Relaxed surfaces of RhPtCo2 (P4/mmm)

Miller indices refer to the conventional cell with roughly a = 3.8 Å, c = 3.7 Å. A slab's termination, or an adsorbate's site, needn't be the most stable one. Unless it was free, the lattice is the bulk crystal's, which may come from another functional.

A (111) slab (8 Co, 4 Pt and 4 Rh atoms, net moment 21.9 μB), relaxed in r2SCAN:
16
Lattice="5.2568 0 0 2.5403 4.6023 0 0 0 20.8109" pbc="T T F"
Pt 3.905 2.305 7.095
Rh 0.021 0.012 7.221
Co 2.659 0.023 7.298
Co 1.306 2.317 7.298
Co 3.935 0.837 9.243
Co 2.635 3.041 9.243
Rh 5.239 3.092 9.325
Pt 1.305 0.77 9.406
Pt 6.668 3.936 11.404
Rh 2.734 1.614 11.486
Co 5.339 1.666 11.568
Co 4.038 3.869 11.568
Co 2.774 0.081 13.513
Co 1.411 2.389 13.513
Rh 0.156 0.092 13.59
Pt 4.068 2.401 13.716

A (111) slab with O added as an adsorbate (24 Co, 1 O, 12 Pt and 12 Rh atoms, net moment 66.1 μB), relaxed in r2SCAN with the first 24 atoms held:
49
Lattice="7.7971 4.6023 0 -0.1763 9.2046 0 0 0 20.8109" pbc="T T F"
Pt 3.905 2.305 5.845
Pt 1.189 6.908 5.845
Pt 6.446 6.908 5.845
Rh 0.021 0.012 5.971
Co 1.306 2.317 6.048
Co -0.057 4.626 6.048
Rh 2.561 4.615 5.971
Co 5.2 4.626 6.048
Co 3.846 6.919 6.048
Co 2.483 9.228 6.048
Rh 5.101 9.217 5.971
Co 6.386 11.522 6.048
Co 2.635 3.041 7.993
Co 1.219 5.44 7.993
Co 6.476 5.44 7.993
Co -0.082 7.643 7.993
Co 5.175 7.643 7.993
Co 3.759 10.042 7.993
Rh -0.018 3.092 8.075
Rh 5.239 3.092 8.075
Rh 2.523 7.695 8.075
Pt 1.305 0.77 8.156
Pt 3.846 5.373 8.156
Pt 6.386 9.975 8.156
Pt 6.515 13.15 10.147
Pt 1.431 3.923 10.165
Rh 0.034 6.215 10.22
Rh 5.288 6.225 10.221
Pt 3.956 8.551 10.166
Rh 2.574 10.823 10.235
Co 0.105 1.666 10.333
Co 4.067 3.872 10.3
Co 2.636 6.277 10.299
Co 1.341 8.484 10.336
Co 6.601 8.475 10.304
Co 5.18 10.884 10.295
Co 6.522 11.612 12.245
Co 0.11 4.662 12.271
Rh 2.759 4.728 12.311
Co 5.345 4.698 12.255
Co 3.962 7.04 12.269
Rh 5.303 9.329 12.311
Co 1.403 2.485 12.355
Pt 1.354 6.963 12.45
Pt 6.578 7.019 12.45
Co 2.68 9.226 12.355
Rh -0.063 9.268 12.392
Pt 3.958 11.64 12.426
O 1.472 10.173 13.409

A (111) slab with O added as an adsorbate (24 Co, 1 O, 12 Pt and 12 Rh atoms, net moment 65.9 μB), relaxed in r2SCAN with the first 24 atoms held:
49
Lattice="7.7971 4.6023 0 -0.1763 9.2046 0 0 0 20.8109" pbc="T T F"
Pt 3.905 2.305 5.845
Pt 1.189 6.908 5.845
Pt 6.446 6.908 5.845
Rh 0.021 0.012 5.971
Co 1.306 2.317 6.048
Co -0.057 4.626 6.048
Rh 2.561 4.615 5.971
Co 5.2 4.626 6.048
Co 3.846 6.919 6.048
Co 2.483 9.228 6.048
Rh 5.101 9.217 5.971
Co 6.386 11.522 6.048
Co 2.635 3.041 7.993
Co 1.219 5.44 7.993
Co 6.476 5.44 7.993
Co -0.082 7.643 7.993
Co 5.175 7.643 7.993
Co 3.759 10.042 7.993
Rh -0.018 3.092 8.075
Rh 5.239 3.092 8.075
Rh 2.523 7.695 8.075
Pt 1.305 0.77 8.156
Pt 3.846 5.373 8.156
Pt 6.386 9.975 8.156
Pt 6.677 3.946 10.148
Pt 1.412 3.955 10.146
Pt 3.964 8.539 10.147
Rh 2.735 1.62 10.204
Rh 0.011 6.23 10.243
Rh 5.281 6.21 10.243
Co 0.09 1.669 10.314
Co 4.052 3.878 10.331
Co 2.633 6.273 10.299
Co 1.319 8.482 10.307
Co 6.58 8.484 10.295
Co 5.175 10.883 10.334
Co 1.388 2.449 12.242
Co 2.636 9.241 12.237
Co 0.043 4.71 12.269
Rh 2.699 4.707 12.33
Co 3.965 6.968 12.271
Rh 5.247 9.297 12.331
Rh 0.256 0.153 12.367
Pt 3.976 2.347 12.446
Co 5.248 4.708 12.354
Pt 1.392 6.99 12.438
Pt 6.613 7.051 12.44
Co 6.481 11.527 12.354
O 6.547 3.866 13.387

A (111) slab with O added as an adsorbate (24 Co, 1 O, 12 Pt and 12 Rh atoms, net moment 66.3 μB), relaxed in r2SCAN with the first 24 atoms held:
49
Lattice="7.7971 4.6023 0 -0.1763 9.2046 0 0 0 20.8109" pbc="T T F"
Pt 3.905 2.305 5.845
Pt 1.189 6.908 5.845
Pt 6.446 6.908 5.845
Rh 0.021 0.012 5.971
Co 1.306 2.317 6.048
Co -0.057 4.626 6.048
Rh 2.561 4.615 5.971
Co 5.2 4.626 6.048
Co 3.846 6.919 6.048
Co 2.483 9.228 6.048
Rh 5.101 9.217 5.971
Co 6.386 11.522 6.048
Co 2.635 3.041 7.993
Co 1.219 5.44 7.993
Co 6.476 5.44 7.993
Co -0.082 7.643 7.993
Co 5.175 7.643 7.993
Co 3.759 10.042 7.993
Rh -0.018 3.092 8.075
Rh 5.239 3.092 8.075
Rh 2.523 7.695 8.075
Pt 1.305 0.77 8.156
Pt 3.846 5.373 8.156
Pt 6.386 9.975 8.156
Pt 6.67 3.937 10.145
Pt 3.954 8.539 10.145
Rh 2.733 1.617 10.241
Pt 1.405 3.932 10.183
Rh 0.02 6.214 10.241
Rh 5.276 6.217 10.243
Co 0.086 1.666 10.334
Co 4.04 3.88 10.31
Co 2.632 6.264 10.31
Co 1.326 8.469 10.301
Co 6.581 8.475 10.334
Co 5.163 10.875 10.301
Rh 2.782 4.745 12.328
Co 5.327 4.674 12.256
Co 3.95 7.008 12.256
Rh -0.018 9.26 12.323
Co 2.604 9.289 12.258
Rh 5.206 9.317 12.323
Co 6.498 11.598 12.258
Co 1.464 2.341 12.357
Pt 4.088 2.412 12.45
Co 0.04 4.753 12.357
Pt 1.37 7.015 12.45
Pt 6.53 6.957 12.516
O 0.36 3.315 13.493
